Relaxed surfaces of CoSb3 (Im-3)

Miller indices refer to the conventional cell with roughly a = 9.0 Å. A slab's termination, or an adsorbate's site, needn't be the most stable one. Unless it was free, the lattice is the bulk crystal's, which may come from another functional.

A (100) slab (12 Co and 36 Sb atoms), relaxed in r2SCAN with the first 16 atoms held:
48
Lattice="9.0559 0 0 0 9.0559 0 0 0 26.4275" pbc="T T F"
Sb 3.092 1.503 11.668
Sb 5.964 1.503 11.668
Sb 3.092 7.553 11.668
Sb 5.964 7.553 11.668
Sb 1.503 4.528 13.104
Sb 7.553 4.528 13.104
Sb 0 1.436 13.171
Sb 0 7.62 13.171
Co 2.264 2.264 13.932
Co 6.792 2.264 13.932
Co 2.264 6.792 13.932
Co 6.792 6.792 13.932
Sb 4.528 3.092 14.693
Sb 4.528 5.964 14.693
Sb 3.025 0 14.76
Sb 6.031 0 14.76
Sb 1.448 3.049 7.12
Sb 7.608 3.049 7.12
Sb 1.448 6.007 7.12
Sb 7.608 6.007 7.12
Sb 3.098 0 8.637
Sb 5.958 0 8.637
Sb 4.528 3.165 9.015
Sb 4.528 5.89 9.015
Co 2.269 2.251 9.4
Co 6.787 2.251 9.4
Co 2.269 6.804 9.4
Co 6.787 6.804 9.4
Sb 0 1.437 10.135
Sb 1.47 4.528 10.125
Sb 7.586 4.528 10.125
Sb 0 7.619 10.135
Sb 1.433 3.044 16.137
Sb 7.623 3.044 16.137
Sb 1.433 6.012 16.137
Sb 7.623 6.012 16.137
Sb 3.051 0 17.737
Sb 6.004 0 17.737
Sb 4.528 3.087 17.714
Sb 4.528 5.969 17.714
Co 2.203 2.321 18.32
Co 6.853 2.321 18.32
Co 2.203 6.735 18.32
Co 6.853 6.735 18.32
Sb 0 1.388 18.872
Sb 0 7.668 18.872
Sb 1.483 4.528 19.189
Sb 7.573 4.528 19.189

A (100) slab (12 Co and 36 Sb atoms), relaxed in r2SCAN:
48
Lattice="9.0559 0 0 0 9.0559 0 0 0 27.8638" pbc="T T F"
Sb 1.469 7.136 7.088
Sb 7.587 7.136 7.088
Sb 2.997 0.019 8.493
Sb 6.059 0.019 8.493
Sb 4.528 3.118 8.899
Sb 4.528 5.903 9.151
Co 2.328 2.191 9.507
Co 6.728 2.191 9.507
Co 2.299 6.822 9.48
Co 6.757 6.822 9.48
Sb 0 1.411 10.091
Sb 1.479 4.504 10.055
Sb 7.577 4.504 10.055
Sb 0 7.58 10.222
Sb 3.094 1.481 11.722
Sb 5.962 1.481 11.722
Sb 3.09 7.598 11.721
Sb 5.966 7.598 11.721
Sb 1.511 4.533 12.991
Sb 7.545 4.533 12.991
Sb 0 1.432 13.14
Sb 0 7.624 13.203
Co 2.264 2.264 13.932
Co 6.792 2.264 13.932
Co 2.264 6.792 13.932
Co 6.792 6.792 13.932
Sb 4.528 3.096 14.724
Sb 4.528 5.96 14.661
Sb 3.017 9.051 14.873
Sb 6.039 9.051 14.873
Sb 1.434 3.047 16.141
Sb 7.622 3.047 16.141
Sb 1.438 5.986 16.143
Sb 7.618 5.986 16.143
Sb 4.528 6.004 17.642
Sb 3.049 0.024 17.808
Sb 6.007 0.024 17.808
Sb 4.528 3.117 17.773
Co 2.2 2.337 18.357
Co 6.856 2.337 18.357
Co 2.229 6.762 18.384
Co 6.827 6.762 18.384
Sb 0 7.681 18.713
Sb 0 1.41 18.965
Sb 1.531 4.509 19.371
Sb 7.525 4.509 19.371
Sb 3.059 6.447 20.776
Sb 5.997 6.447 20.776

A (110) slab (8 Co and 24 Sb atoms), relaxed in r2SCAN with the first 11 atoms held:
32
Lattice="7.8426 0 0 -2.6142 7.3941 0 0 0 26.0713" pbc="T T F"
Sb 1.697 4.346 11.418
Co 1.307 1.849 11.465
Co 3.921 5.546 11.465
Sb -1.697 6.746 11.512
Sb 5.267 0.062 12.528
Sb 6.925 2.408 12.528
Sb -0.038 5.573 13.543
Sb 2.576 1.884 13.651
Sb 4.311 4.338 13.651
Co 3.921 0 14.667
Co -1.307 3.697 14.667
Sb 1.797 0.539 7.166
Sb 5.319 5.52 7.166
Sb 5.214 1.859 7.469
Co 3.928 0.096 8.408
Co 6.447 3.658 8.408
Sb 0.133 1.765 9.195
Sb 3.609 6.681 9.195
Sb 0.037 5.519 9.28
Sb 3.523 1.312 10.468
Sb 5.166 3.635 10.468
Sb 0.908 3.095 15.653
Sb 2.613 5.506 15.653
Sb 5.343 1.767 15.846
Sb -1.643 4.941 16.851
Sb 0.023 7.296 16.851
Sb 7.217 0.442 17.613
Co 1.348 1.878 17.692
Co 3.907 5.497 17.692
Sb 3.499 3.071 17.857
Sb 0.099 3.69 18.885
Sb 1.783 6.071 18.885

A (310) slab (16 Co and 48 Sb atoms), relaxed in r2SCAN with the first 22 atoms held:
64
Lattice="9.0559 0 0 -4.5279 14.3186 0 0 0 25.8734" pbc="T T F"
Sb 1.503 4.226 11.002
Sb 7.553 4.226 11.002
Sb 0 13.858 10.954
Sb 4.528 9.039 11.093
Co 2.264 0 11.98
Co 6.792 0 11.98
Sb 4.528 5.279 12.867
Sb 0 0.46 13.006
Sb -1.503 10.092 12.958
Sb 1.503 10.092 12.958
Sb 3.092 1.907 13.418
Sb 5.964 1.907 13.418
Co 2.264 4.296 13.412
Co 6.792 4.296 13.412
Sb -1.436 6.684 13.406
Sb 1.436 6.684 13.406
Sb 4.528 8.131 13.818
Sb -1.503 12.817 13.866
Sb 1.503 12.817 13.866
Sb 0 3.312 13.956
Co -2.264 8.591 14.844
Co 2.264 8.591 14.844
Sb 0 2.421 7.182
Sb 3.058 7.191 7.165
Sb 5.998 7.191 7.165
Co 2.206 1.456 7.837
Co 6.85 1.456 7.837
Sb -3.069 13.366 7.787
Sb 3.069 13.366 7.787
Sb 3.138 3.735 7.9
Sb 5.918 3.735 7.9
Sb 0 5.167 8.181
Sb -3.066 9.935 8.164
Sb 3.066 9.935 8.164
Sb 4.528 0.812 8.317
Co 2.259 5.725 9.104
Co 6.797 5.725 9.104
Sb 0 11.047 9.917
Sb 1.457 1.468 10.145
Sb 7.598 1.468 10.145
Sb 4.528 6.245 10.089
Sb -1.437 7.648 10.533
Sb 1.437 7.648 10.533
Co -2.254 10.03 10.549
Co 2.254 10.03 10.549
Sb -3.084 12.405 10.561
Sb 3.084 12.405 10.561
Sb 3.04 4.504 15.811
Sb 6.016 4.504 15.811
Sb 0 9.14 15.753
Sb 4.528 13.904 15.879
Sb -3.155 10.609 16.009
Sb 3.155 10.609 16.009
Sb 3.091 0.897 16.234
Sb 5.965 0.897 16.234
Co -2.217 12.852 16.172
Co 2.217 12.852 16.172
Sb 0 2.446 16.734
Sb 0 11.876 16.8
Sb 3.05 7.245 16.857
Sb 6.005 7.245 16.857
Co 2.378 2.855 17.472
Co 6.677 2.855 17.472
Sb 4.528 2.943 18.508

A (301) slab (16 Co and 48 Sb atoms), relaxed in r2SCAN with the first 24 atoms held:
64
Lattice="9.0559 0 0 4.5279 14.3186 0 0 0 27.1939" pbc="T T F"
Sb 9.056 6.272 11.463
Sb 4.528 11.049 11.451
Co 6.792 10.023 11.911
Co 11.32 10.023 11.911
Sb 9.056 8.997 12.371
Sb 4.528 13.774 12.359
Sb 3.092 5.733 12.867
Sb 5.964 5.733 12.867
Co 2.264 0 13.343
Co 6.792 0 13.343
Sb 1.503 2.41 13.273
Sb 7.553 2.41 13.273
Sb 7.553 11.909 13.412
Sb 10.559 11.909 13.412
Sb 3.092 8.585 13.818
Sb 5.964 8.585 13.818
Sb 4.528 0.545 14.326
Sb 9.056 5.321 14.314
Co 2.264 4.296 14.775
Co 6.792 4.296 14.775
Sb 4.528 3.27 15.235
Sb 9.056 8.047 15.223
Sb 1.436 0.006 15.731
Sb 7.62 0.006 15.731
Sb 1.464 2.767 7.241
Sb 7.592 2.767 7.241
Sb 7.597 5.578 8.048
Sb 10.515 5.578 8.048
Sb 4.528 2.236 8.945
Co 2.212 1.467 9.203
Co 6.844 1.467 9.203
Sb 9.056 0.411 9.493
Sb 4.528 4.91 9.757
Sb 7.59 11.462 9.962
Sb 10.521 11.462 9.962
Sb 1.465 3.364 10.511
Sb 7.59 3.364 10.511
Co 2.282 5.725 10.476
Co 6.774 5.725 10.476
Sb 3.103 8.097 10.483
Sb 5.953 8.097 10.483
Sb 7.612 14.229 10.962
Sb 10.5 14.229 10.962
Co 6.755 8.569 16.117
Co 11.357 8.569 16.117
Sb 7.588 10.957 16.253
Sb 10.524 10.957 16.253
Sb 3.022 6.156 16.352
Sb 6.034 6.156 16.352
Sb 1.43 2.845 16.614
Sb 7.626 2.845 16.614
Sb 4.528 9.241 16.942
Sb 9.056 13.882 17.201
Co 6.739 12.955 17.559
Co 11.373 12.955 17.559
Sb 4.528 11.885 17.78
Sb 4.528 2.378 18.154
Co 2.178 2.819 18.923
Co 6.878 2.819 18.923
Sb 3.056 5.168 19.091
Sb 6 5.168 19.091
Sb 1.503 0.381 19.17
Sb 7.553 0.381 19.17
Sb 9.056 3.191 19.77

A (100) slab (24 Co and 72 Sb atoms), relaxed in r2SCAN:
96
Lattice="9.0559 0 0 0 18.1117 0 0 0 27.8638" pbc="T T F"
Sb 3.045 7.6 7.125
Sb 6.011 7.6 7.125
Sb 3.046 10.499 7.127
Sb 6.01 10.499 7.127
Sb 0 3.017 8.629
Sb 0 15.103 8.618
Sb 0 5.945 8.741
Sb 0 12.156 8.741
Sb 3.149 4.496 8.98
Sb 5.907 4.496 8.98
Sb 3.15 13.61 8.991
Sb 5.905 13.61 8.991
Co 2.244 6.771 9.407
Co 6.812 6.771 9.407
Co 2.239 11.335 9.405
Co 6.817 11.335 9.405
Co 2.201 2.323 9.545
Co 6.855 2.323 9.545
Co 2.197 15.785 9.542
Co 6.858 15.785 9.542
Sb 4.528 16.642 10.046
Sb 4.528 1.469 10.059
Sb 4.528 7.573 10.098
Sb 1.437 9.053 10.144
Sb 7.619 9.053 10.144
Sb 4.528 10.532 10.089
Sb 1.44 18.11 10.142
Sb 7.616 18.11 10.142
Sb 1.471 3.091 11.735
Sb 7.585 3.091 11.735
Sb 1.497 5.962 11.693
Sb 7.559 5.962 11.693
Sb 1.491 12.147 11.693
Sb 7.565 12.147 11.693
Sb 1.464 15.017 11.735
Sb 7.592 15.017 11.735
Sb 4.528 1.503 12.988
Sb 4.528 16.589 12.971
Sb 4.528 7.569 13.063
Sb 4.528 10.556 13.051
Sb 1.432 9.057 13.163
Sb 7.624 9.057 13.163
Sb 1.442 18.109 13.156
Sb 7.614 18.109 13.156
Co 2.273 2.264 13.938
Co 6.783 2.264 13.938
Co 2.264 6.792 13.932
Co 6.792 6.792 13.932
Co 2.255 11.319 13.926
Co 6.801 11.319 13.926
Co 2.264 15.848 13.932
Co 6.792 15.848 13.932
Sb 3.096 4.527 14.701
Sb 5.959 4.527 14.701
Sb 3.086 13.587 14.708
Sb 5.969 13.587 14.708
Sb 0 3.028 14.813
Sb 0 6.015 14.8
Sb 0 12.081 14.876
Sb 0 15.107 14.893
Sb 3.057 10.493 16.129
Sb 5.999 10.493 16.129
Sb 3.064 16.678 16.129
Sb 5.992 16.678 16.129
Sb 3.037 1.437 16.171
Sb 6.019 1.437 16.171
Sb 3.031 7.622 16.17
Sb 6.024 7.622 16.17
Sb 3.091 4.531 17.72
Sb 5.965 4.531 17.72
Sb 3.088 13.586 17.722
Sb 5.968 13.586 17.722
Sb 0 3.052 17.775
Sb 0 6.011 17.766
Sb 0 12.115 17.805
Sb 0 15.053 17.818
Co 2.327 11.261 18.319
Co 6.729 11.261 18.319
Co 2.33 15.91 18.322
Co 6.725 15.91 18.322
Co 2.289 2.249 18.459
Co 6.767 2.249 18.459
Co 2.284 6.812 18.457
Co 6.771 6.812 18.457
Sb 1.379 9.088 18.883
Sb 7.677 9.088 18.883
Sb 1.378 18.085 18.872
Sb 7.678 18.085 18.872
Sb 4.528 1.428 19.123
Sb 4.528 7.638 19.123
Sb 4.528 10.567 19.235
Sb 4.528 16.593 19.246
Sb 1.482 3.085 20.737
Sb 7.574 3.085 20.737
Sb 1.483 5.984 20.739
Sb 7.573 5.984 20.739
